Relaxed structures from a DFT study of a Si dangling bond (backed by three Si, a centre of the Pb family) near the interface of Si2N2O on Si(001)

They can include metastable forms and reference structures, such as a clean host or a free molecule. Learned potentials proposed many of the starting structures, and made any amorphous part.

A reaction's end (H9N50O25Si161, charge +1), relaxed in r2SCAN:
245
Lattice="11.5491 0 0 0 11.5491 0 -0.0578 0.2343 28.0609" pbc="T T T"
O 7.363 7.465 0.102
N 11.326 0.225 0.184
N 3.504 3.333 0.366
Si 9.491 3.911 0.716
Si 6.538 11.478 0.676
Si 1.383 0.33 0.903
Si 5.104 3.699 0.924
Si 5.899 7.625 0.864
Si 1.363 7.765 0.907
Si 9.699 0.095 0.995
Si 10.474 7.805 0.989
Si 2.076 4.022 1.146
Si 1.895 9.803 2.041
Si 5.812 1.806 2.104
Si 9.616 5.869 2.076
Si 5.962 9.638 2.098
Si 5.583 5.708 2.187
Si 9.519 2.063 2.25
Si 9.751 9.668 2.253
Si 1.667 2.086 2.416
Si 1.916 5.98 2.367
Si 7.639 5.811 3.446
Si 3.895 9.753 3.375
Si 3.804 1.916 3.482
Si 7.618 1.986 3.591
Si 11.465 5.774 3.595
Si 7.78 9.614 3.572
Si 0.087 9.745 3.614
Si 11.351 2.045 3.74
Si 3.821 5.928 3.688
Si 3.82 0.043 4.878
Si 3.824 3.88 4.865
Si 7.66 3.935 4.896
Si 7.672 7.7 4.913
Si 11.522 7.763 4.913
Si 3.857 7.895 4.912
Si 7.686 11.578 4.911
Si 11.498 0.075 5.005
Si 11.465 3.949 5.047
Si 5.73 3.935 6.247
Si 1.912 0.074 6.283
Si 5.742 0.057 6.256
Si 1.918 3.898 6.266
Si 9.529 3.935 6.335
Si 9.593 7.748 6.294
Si 1.912 7.785 6.264
Si 5.755 7.8 6.297
Si 9.567 11.594 6.331
Si 1.905 1.997 7.641
Si 5.742 2.007 7.607
Si 1.925 5.831 7.607
Si 5.718 5.84 7.633
Si 1.877 9.702 7.64
Si 9.566 1.994 7.661
Si 9.572 5.84 7.686
Si 5.741 9.719 7.664
Si 9.561 9.675 7.679
Si 3.823 2.02 8.988
Si 7.639 2.004 9.006
Si 11.515 2.001 8.988
Si -0.004 5.803 8.977
Si 3.805 5.821 9.011
Si 7.632 5.835 9.02
Si 3.796 9.716 9.012
Si 7.641 9.721 9.048
Si 11.515 9.693 9.01
Si -0.013 7.726 10.313
Si 3.789 7.759 10.33
Si 3.81 0.122 10.36
Si 7.64 0.117 10.4
Si 11.516 0.094 10.354
Si 3.785 3.905 10.407
Si 7.638 3.903 10.4
Si 11.526 3.9 10.389
Si 7.623 7.764 10.351
Si 9.597 7.738 11.623
Si 9.598 0.103 11.713
Si 1.889 0.151 11.724
Si 9.59 3.894 11.746
Si 1.882 7.739 11.707
Si 5.692 7.765 11.69
Si 5.703 0.131 11.759
Si 1.865 3.889 11.819
Si 5.703 3.888 11.768
Si 1.904 9.723 12.95
Si 9.612 9.659 12.942
Si 9.542 5.862 13.034
Si 5.695 9.7 13.004
Si 1.875 5.845 13.147
Si 5.658 5.843 13.051
Si 5.681 2.017 13.228
Si 9.628 1.982 13.155
Si 1.869 1.985 13.264
Si 7.677 9.619 14.234
Si 3.766 9.704 14.343
Si -0.005 9.784 14.261
Si 7.593 5.877 14.358
Si 11.415 5.961 14.435
Si 7.695 1.974 14.48
Si 3.817 5.805 14.517
Si 3.771 1.985 14.709
Si 11.479 1.988 14.676
Si 3.764 7.809 15.722
Si 7.553 7.778 15.702
Si -0.033 7.97 15.68
Si 7.691 11.436 15.659
Si 7.685 4.009 15.754
Si -0.022 4.099 15.904
Si 3.798 11.447 15.915
Si 11.46 11.439 15.917
Si 3.775 4.004 16.09
Si 9.519 8.164 16.875
Si 5.848 10.703 16.899
Si 9.605 4.652 17.097
Si 1.854 7.863 17.091
Si 5.633 8.186 17.068
H 8.731 2.365 17.178
Si 5.86 3.698 17.234
Si 9.452 11.048 17.2
H 8.018 2.173 17.28
Si 1.838 11.106 17.266
Si 1.789 4.635 17.357
N 1.683 6.298 18.036
N 1.909 9.442 17.981
N 9.106 9.508 18.032
O 9.639 0.787 18.207
N 6.097 2.199 18.239
O 5.342 7.256 18.428
O 1.479 3.499 18.516
Si 9.784 6.553 18.526
N 1.94 0.662 18.61
N 6.358 4.694 18.622
Si 6.162 0.494 18.731
N 8.274 7.133 19.107
Si 1.742 2.2 19.445
Si 5.537 5.972 19.43
Si 8.952 1.375 19.545
Si 6.717 3.249 19.477
Si 8.303 8.831 19.489
N 4.87 11.21 19.613
Si 3.327 0.339 19.718
Si 1.14 6.549 19.703
N 11.032 7.028 19.661
Si 1.661 9.454 19.688
N 7.527 0.474 19.864
N 8.345 2.986 19.902
H 7.926 6.653 19.934
O 6.822 9.379 19.923
N 3.398 2.049 19.961
N 4.15 5.121 19.994
O 0.076 9.642 20.012
N 2.115 7.911 20.341
O 10.153 1.13 20.59
N 2.518 10.629 20.607
Si 4.17 3.396 20.666
Si 10.852 8.405 20.735
O 5.773 3.093 20.81
N 1.378 5.3 20.786
O 6.298 6.481 20.833
Si 5.524 10.007 20.757
N 9.232 8.791 20.948
N 0.838 2.484 20.967
Si 3.041 5.462 21.244
N 4.739 8.586 21.434
Si 7.505 0.343 21.599
Si 10.891 2.079 21.668
Si 8.478 3.264 21.65
O 10.079 3.51 21.808
Si 1.386 3.895 21.806
Si 3.087 8.129 21.815
N 3.106 3.87 21.879
H 7.719 4.453 22.017
N 6.038 11.143 21.985
Si 5.92 7.449 22.119
O -0.013 8.199 22.191
Si 2.419 10.782 22.285
N 8.721 10.985 22.349
N 8.054 1.787 22.478
N 3.073 6.578 22.515
Si 8.691 9.301 22.496
O 3.619 11.737 22.697
N 7.175 8.482 22.753
O 1.076 11.434 22.855
N 2.598 9.261 22.989
Si 5.133 0.33 23.217
N 10.767 1.442 23.281
Si 9.146 0.726 23.426
N 5.174 2.042 23.378
H 6.06 2.528 23.443
N 0.83 4.264 23.439
N 5.392 6.381 23.465
H 6.795 8.812 23.642
Si 11.104 8.073 23.757
Si 0.831 1.08 23.933
O 7.953 6.04 23.855
N 10.539 6.494 23.931
N 9.741 9.127 23.921
N 2.211 2.127 23.973
Si 3.785 5.974 23.999
Si 3.885 2.609 24.314
Si 11.328 5.098 24.42
N 3.506 4.317 24.452
Si 6.536 5.954 24.613
Si 2.203 9.359 24.649
Si 1.9 3.683 24.69
Si 9.216 5.933 24.817
N 0.885 8.217 24.849
N 5.396 11.354 24.811
H 1.795 10.698 24.945
N 8.517 11.567 24.91
N 9.885 4.345 25.011
H 5.214 10.405 25.113
O 6.547 4.453 25.222
Si 9.206 10.036 25.289
N 3.216 6.793 25.407
O 0.595 0.703 25.493
O 3.461 9.302 25.743
O 6.444 7.101 25.773
N 0.684 5.526 25.869
Si 1.519 6.982 25.878
N 4.133 2.073 25.98
Si 5.417 0.962 26.077
N 6.861 1.945 26.147
O 8.078 9.186 26.108
O 8.925 6.68 26.232
N 9.797 1.733 26.329
N 1.635 3.236 26.349
O 10.414 10.49 26.287
Si 8.258 0.978 26.379
Si 9.765 3.429 26.444
Si 10.982 0.474 26.561
Si 6.873 3.614 26.6
Si 7.707 7.697 26.604
Si 3.557 7.947 26.655
Si 2.945 2.428 27.157
Si 0.798 4.42 27.265
N 8.37 3.881 27.357
N 1.995 7.669 27.394
O 5.449 11.637 27.459
O 5.784 4.234 27.581
H 10.014 8.185 27.638
N 10.786 3.985 27.696
O 4.726 8.024 27.73
O 2.413 1.009 27.803
N 8.141 0.282 28.011

A reaction's end (H9N50O25Si161, charge +1), relaxed in HSE06:
245
Lattice="11.5491 0 0 0 11.5491 0 -0.0578 0.2343 28.0609" pbc="T T T"
O 7.35 7.485 0.097
N 11.327 0.236 0.169
N 3.506 3.324 0.373
Si 9.504 3.919 0.726
Si 6.547 11.5 0.676
Si 1.38 0.331 0.894
Si 5.101 3.695 0.941
Si 5.891 7.633 0.865
Si 1.362 7.759 0.914
Si 9.705 0.106 0.981
Si 10.476 7.806 1.011
Si 2.083 4.017 1.146
Si 1.891 9.804 2.04
Si 5.819 1.809 2.122
Si 9.622 5.869 2.094
Si 5.963 9.65 2.094
Si 5.585 5.712 2.193
Si 9.531 2.065 2.252
Si 9.756 9.682 2.254
Si 1.673 2.081 2.414
Si 1.921 5.976 2.371
Si 3.896 9.757 3.372
Si 3.808 1.912 3.486
Si 7.641 5.812 3.452
Si 7.631 1.99 3.597
Si 11.473 5.77 3.602
Si 7.784 9.618 3.568
Si 0.09 9.745 3.617
Si 11.361 2.04 3.744
Si 3.825 5.928 3.695
Si 3.825 0.04 4.883
Si 3.831 3.877 4.866
Si 7.67 3.936 4.901
Si 7.678 7.703 4.911
Si 11.528 7.761 4.914
Si 3.862 7.899 4.912
Si 7.697 11.578 4.91
Si 11.509 0.072 5.011
Si 11.474 3.943 5.051
Si 5.739 3.932 6.248
Si 1.922 0.066 6.292
Si 5.753 0.056 6.253
Si 1.927 3.888 6.267
Si 9.539 3.931 6.337
Si 9.599 7.744 6.293
Si 1.919 7.781 6.264
Si 5.763 7.799 6.296
Si 9.575 11.589 6.332
Si 1.917 1.99 7.647
Si 5.754 2.004 7.605
Si 1.933 5.822 7.603
Si 5.728 5.838 7.632
Si 1.89 9.691 7.647
Si 9.575 1.989 7.662
Si 9.581 5.836 7.686
Si 5.755 9.719 7.66
Si 9.57 9.669 7.679
Si 3.84 2.015 8.989
Si 7.649 1.998 9.007
Si 11.524 1.991 8.989
Si 0.006 5.793 8.974
Si 3.813 5.812 9.006
Si 7.642 5.829 9.021
Si 3.818 9.705 9.01
Si 7.652 9.713 9.048
Si 11.523 9.68 9.012
Si -0.001 7.712 10.313
Si 3.809 7.747 10.324
Si 3.819 0.114 10.354
Si 7.652 0.11 10.401
Si -0.01 3.891 10.388
Si 3.801 3.9 10.407
Si 7.652 3.895 10.402
Si 7.637 7.757 10.353
Si 11.525 11.63 10.352
Si 9.609 7.721 11.626
Si 1.9 0.151 11.716
Si 9.604 3.881 11.748
Si 5.708 7.725 11.693
Si 1.905 7.75 11.692
Si 9.61 11.635 11.715
Si 5.711 0.099 11.753
Si 1.882 3.892 11.812
Si 5.721 3.876 11.775
Si 9.624 9.641 12.945
Si 9.581 5.845 13.042
Si 1.9 9.733 12.95
Si 5.686 9.661 12.991
Si 5.716 5.813 13.093
Si 1.905 5.864 13.115
Si 5.665 1.993 13.217
Si 9.662 1.968 13.154
Si 1.87 1.985 13.251
Si 7.667 9.505 14.197
Si 3.762 9.688 14.339
Si -0.003 9.822 14.277
Si 7.704 1.823 14.441
Si 7.667 5.809 14.429
Si 11.477 6.001 14.401
Si 3.835 5.805 14.507
Si 3.76 1.964 14.703
Si 11.502 2.009 14.692
Si 7.645 11.315 15.6
Si 7.494 3.803 15.662
Si 3.764 7.801 15.728
Si -0.025 8.005 15.678
Si 0.019 4.174 15.83
Si 7.591 7.738 15.757
Si 3.784 11.426 15.912
Si 11.438 11.477 15.952
Si 3.751 3.996 16.063
Si 9.556 8.226 16.923
Si 5.829 10.676 16.905
H 8.579 4.053 16.976
Si 1.847 7.873 17.099
Si 5.638 8.169 17.067
Si 9.366 11.125 17.167
Si 5.781 3.635 17.256
Si 1.799 4.655 17.347
Si 1.83 11.103 17.278
Si 10.031 4.468 17.548
O 9.282 1.022 17.988
N 1.674 6.31 18.044
N 1.906 9.447 17.994
N 9.101 9.597 18.052
N 6.067 2.181 18.257
O 5.33 7.252 18.427
H 10.296 3.376 18.499
O 1.509 3.497 18.485
Si 9.818 6.653 18.537
N 1.948 0.659 18.618
N 6.296 4.676 18.589
Si 6.156 0.482 18.732
N 8.284 7.165 19.124
Si 1.744 2.207 19.435
Si 5.508 5.968 19.422
Si 8.856 1.455 19.483
Si 6.65 3.253 19.488
Si 8.312 8.87 19.495
N 4.866 11.207 19.607
Si 3.329 0.343 19.726
Si 1.139 6.575 19.715
N 11.054 7.089 19.691
Si 1.674 9.465 19.703
N 7.5 0.486 19.871
N 8.257 3.025 19.931
O 6.827 9.4 19.933
N 3.387 2.052 19.971
N 4.119 5.126 19.997
H 7.93 6.699 19.954
O 0.102 9.688 20.048
O 10.136 1.174 20.429
N 2.125 7.921 20.354
N 2.545 10.629 20.625
Si 4.133 3.411 20.673
O 5.729 3.123 20.831
N 1.359 5.311 20.787
O 6.276 6.469 20.821
Si 10.869 8.45 20.756
Si 5.524 10.017 20.765
N 0.82 2.494 20.936
N 9.245 8.824 20.95
Si 3.016 5.472 21.25
N 4.744 8.591 21.436
Si 7.496 0.348 21.594
Si 10.853 2.07 21.584
Si 8.444 3.272 21.659
O 10.054 3.499 21.754
Si 1.355 3.899 21.801
Si 3.096 8.14 21.822
N 3.073 3.88 21.883
N 6.029 11.152 21.992
H 7.708 4.453 22.088
Si 5.917 7.446 22.107
O -0.013 8.23 22.215
Si 2.433 10.784 22.302
N 8.711 10.992 22.345
N 8.051 1.784 22.468
N 3.078 6.586 22.514
Si 8.687 9.309 22.494
O 3.619 0.19 22.737
N 7.177 8.476 22.738
O 1.086 11.44 22.844
N 2.607 9.262 23.003
Si 5.138 0.34 23.233
N 10.757 1.432 23.203
Si 9.143 0.733 23.407
N 5.166 2.052 23.389
H 6.043 2.549 23.448
N 0.804 4.267 23.433
N 5.392 6.39 23.466
H 6.801 8.788 23.633
Si 11.096 8.092 23.771
Si 0.816 1.1 23.891
O 7.952 6.055 23.866
N 9.729 9.142 23.925
N 2.192 2.15 23.962
Si 3.784 5.983 23.998
N 10.535 6.514 23.951
Si 3.864 2.617 24.309
N 3.491 4.329 24.448
Si 11.319 5.111 24.421
Si 6.535 5.982 24.621
Si 1.884 3.704 24.69
Si 2.195 9.363 24.66
Si 9.21 5.954 24.831
N 5.418 11.371 24.824
N 0.878 8.225 24.862
H 1.77 10.703 24.941
N 8.528 11.595 24.905
N 9.879 4.37 25.023
H 5.22 10.43 25.133
O 6.55 4.495 25.256
Si 9.202 10.06 25.288
O 0.559 0.72 25.446
N 3.215 6.813 25.401
O 6.442 7.145 25.76
O 3.442 9.316 25.765
N 0.71 5.512 25.852
Si 1.521 6.984 25.874
N 4.124 2.083 25.972
Si 5.423 0.992 26.076
N 6.866 1.973 26.148
O 8.08 9.213 26.114
O 8.912 6.704 26.239
N 9.798 1.758 26.329
N 1.635 3.234 26.348
O 10.407 10.51 26.287
Si 8.262 1.002 26.376
Si 10.976 0.493 26.545
Si 9.766 3.451 26.453
Si 6.882 3.635 26.616
Si 7.701 7.727 26.603
Si 3.546 7.955 26.661
Si 2.943 2.43 27.156
Si 0.807 4.418 27.262
N 8.379 3.895 27.375
N 1.988 7.658 27.398
O 5.454 11.68 27.466
O 5.793 4.229 27.609
N 10.792 4.007 27.699
O 4.71 8.018 27.74
H 10.014 8.172 27.66
O 2.408 1.011 27.797
N 8.145 0.304 28.007

A reaction's end (H9N50O25Si161, charge +1), relaxed in HSE06:
245
Lattice="11.5491 0 0 0 11.5491 0 -0.0578 0.2343 28.0609" pbc="T T T"
O 7.351 7.49 0.1
N 11.333 0.234 0.178
N 3.512 3.329 0.382
Si 9.509 3.92 0.735
Si 6.552 11.503 0.688
Si 1.387 0.333 0.905
Si 5.893 7.638 0.869
Si 1.365 7.763 0.918
Si 9.71 0.108 0.992
Si 5.107 3.699 0.95
Si 10.479 7.811 1.018
Si 2.088 4.021 1.156
Si 1.897 9.806 2.049
Si 5.826 1.814 2.133
Si 9.627 5.873 2.102
Si 5.968 9.654 2.103
Si 5.589 5.719 2.2
Si 9.537 2.069 2.262
Si 9.762 9.685 2.265
Si 1.679 2.085 2.424
Si 1.926 5.982 2.378
Si 3.902 9.764 3.382
Si 3.813 1.919 3.497
Si 7.646 5.82 3.46
Si 7.638 1.997 3.608
Si 11.479 5.779 3.611
Si 7.789 9.624 3.579
Si 0.097 9.752 3.627
Si 3.831 5.936 3.702
Si 11.367 2.047 3.755
Si 3.832 0.048 4.894
Si 3.838 3.886 4.875
Si 7.676 3.945 4.91
Si 7.685 7.71 4.922
Si 11.536 7.77 4.925
Si 3.869 7.906 4.922
Si 7.703 11.586 4.921
Si 11.517 0.08 5.022
Si 11.482 3.952 5.061
Si 1.93 0.077 6.304
Si 5.759 0.066 6.264
Si 1.935 3.9 6.278
Si 5.745 3.943 6.257
Si 9.546 3.942 6.348
Si 1.927 7.792 6.277
Si 5.77 7.809 6.307
Si 9.607 7.755 6.305
Si 9.582 11.599 6.344
Si 5.762 2.015 7.616
Si 1.943 5.834 7.616
Si 5.736 5.848 7.643
Si 1.926 2.003 7.658
Si 9.583 2 7.673
Si 9.589 5.847 7.698
Si 1.9 9.704 7.661
Si 5.762 9.729 7.673
Si 9.578 9.68 7.692
Si -0.016 2.006 8.999
Si 3.849 2.03 9.001
Si 7.658 2.011 9.018
Si 0.015 5.807 8.986
Si 3.824 5.825 9.02
Si 7.65 5.84 9.032
Si -0.017 9.695 9.025
Si 3.827 9.719 9.028
Si 7.659 9.726 9.06
Si 0.008 7.727 10.326
Si 3.821 7.759 10.341
Si -0.014 0.099 10.364
Si 3.837 0.132 10.37
Si 7.659 0.124 10.411
Si -0.002 3.905 10.399
Si 3.815 3.913 10.422
Si 7.66 3.909 10.415
Si 7.643 7.769 10.365
Si 9.617 7.737 11.637
Si 9.617 0.106 11.724
Si 1.913 0.168 11.726
Si 5.718 7.739 11.712
Si 1.912 7.761 11.707
Si 5.726 0.131 11.775
Si 1.892 3.904 11.823
Si 5.733 3.89 11.793
Si 9.614 3.898 11.76
Si 1.914 9.748 12.957
Si 5.698 9.685 12.998
Si 9.632 9.661 12.95
Si 5.73 5.827 13.111
Si 1.916 5.872 13.133
Si 9.576 5.864 13.054
Si 9.659 1.985 13.167
Si 1.892 2.001 13.264
Si 5.707 2.017 13.25
Si 7.676 9.555 14.208
Si 3.776 9.702 14.348
Si 0.009 9.833 14.277
Si 7.671 5.812 14.449
Si 11.475 6.006 14.409
Si 7.73 1.922 14.5
Si 3.847 5.809 14.523
Si 3.786 1.983 14.716
Si 11.51 2.019 14.685
Si 7.659 11.375 15.605
Si 3.778 7.811 15.733
Si 7.599 7.768 15.741
Si -0.012 8.018 15.68
Si 7.739 3.888 15.841
Si 0.028 4.167 15.852
Si 3.8 11.441 15.92
Si 11.453 11.489 15.951
Si 3.794 4.004 16.088
Si 9.557 8.279 16.904
Si 5.848 10.688 16.904
Si 9.657 4.647 17.128
Si 1.861 7.875 17.1
Si 5.654 8.177 17.072
Si 5.872 3.67 17.245
Si 9.378 11.149 17.164
Si 1.841 11.107 17.279
Si 1.805 4.651 17.357
O 9.319 1.037 18.017
N 1.684 6.307 18.043
N 1.916 9.45 17.996
N 9.106 9.629 18.058
H 10.254 3.421 18.205
N 6.097 2.192 18.258
O 5.343 7.251 18.43
O 1.467 3.491 18.492
Si 9.789 6.677 18.484
N 1.95 0.662 18.623
N 6.337 4.688 18.626
Si 6.154 0.492 18.732
H 9.603 3.604 18.678
N 8.271 7.196 19.098
Si 1.752 2.207 19.439
Si 5.526 5.973 19.434
Si 8.866 1.407 19.515
Si 6.671 3.252 19.493
Si 8.31 8.892 19.49
N 4.867 11.215 19.615
Si 3.328 0.343 19.729
Si 1.134 6.558 19.707
N 11.032 7.044 19.668
Si 1.672 9.457 19.701
N 7.495 0.483 19.89
N 8.306 3.017 19.916
H 7.92 6.719 19.923
O 6.827 9.412 19.942
N 3.398 2.057 19.966
N 4.14 5.122 20.006
O 0.093 9.652 20.036
N 2.118 7.911 20.351
O 10.152 1.152 20.456
N 2.536 10.627 20.624
Si 4.154 3.408 20.677
Si 10.858 8.414 20.743
O 5.755 3.107 20.837
N 1.369 5.301 20.786
O 6.291 6.481 20.833
Si 5.52 10.021 20.77
N 0.832 2.486 20.946
N 9.242 8.818 20.948
Si 3.026 5.468 21.25
N 4.742 8.594 21.44
Si 7.49 0.344 21.613
Si 10.874 2.056 21.604
Si 8.467 3.268 21.667
O 10.074 3.491 21.757
Si 1.37 3.893 21.808
Si 3.091 8.135 21.819
N 3.088 3.876 21.885
N 6.025 11.15 22.006
H 7.73 4.458 22.066
Si 5.92 7.452 22.117
O -0.023 8.193 22.202
Si 2.428 10.78 22.301
N 8.713 10.991 22.351
N 8.059 1.786 22.472
N 3.08 6.583 22.515
Si 8.691 9.306 22.495
N 7.179 8.48 22.749
O 3.616 11.734 22.739
O 1.085 11.444 22.849
N 2.596 9.258 22.999
Si 5.131 0.337 23.244
N 10.763 1.43 23.222
Si 9.15 0.728 23.417
N 5.166 2.049 23.395
N 0.811 4.264 23.437
H 6.046 2.54 23.463
N 5.394 6.391 23.472
H 6.808 8.796 23.644
Si 11.098 8.079 23.765
Si 0.826 1.097 23.908
O 7.953 6.046 23.87
N 9.739 9.141 23.921
N 2.198 2.15 23.973
Si 3.786 5.983 24.001
N 10.533 6.504 23.957
Si 3.869 2.619 24.32
Si 11.321 5.103 24.425
N 3.495 4.33 24.454
Si 6.537 5.979 24.627
Si 1.888 3.707 24.701
Si 2.191 9.355 24.658
Si 9.211 5.943 24.838
N 5.411 11.37 24.835
N 0.878 8.213 24.857
H 1.759 10.692 24.94
N 8.532 11.591 24.911
N 9.883 4.36 25.028
H 5.209 10.43 25.145
O 6.551 4.492 25.262
Si 9.212 10.055 25.289
N 3.217 6.812 25.404
O 0.571 0.717 25.461
O 6.446 7.143 25.765
O 3.44 9.315 25.761
N 0.717 5.504 25.854
Si 1.523 6.979 25.877
N 4.131 2.087 25.983
Si 5.427 0.992 26.087
O 8.09 9.205 26.112
N 6.873 1.97 26.152
O 8.913 6.695 26.246
N 9.804 1.752 26.334
O 10.415 10.507 26.288
Si 8.267 0.998 26.385
N 1.642 3.232 26.358
Si 9.772 3.446 26.462
Si 10.983 0.489 26.556
Si 6.886 3.633 26.623
Si 7.705 7.723 26.608
Si 3.546 7.957 26.664
Si 2.95 2.432 27.168
Si 0.812 4.417 27.271
N 8.384 3.891 27.382
N 1.987 7.66 27.399
O 5.459 11.682 27.476
O 5.8 4.228 27.616
N 10.797 4.005 27.705
O 4.711 8.025 27.741
H 10.014 8.178 27.668
O 2.416 1.013 27.808
N 8.15 0.304 28.015
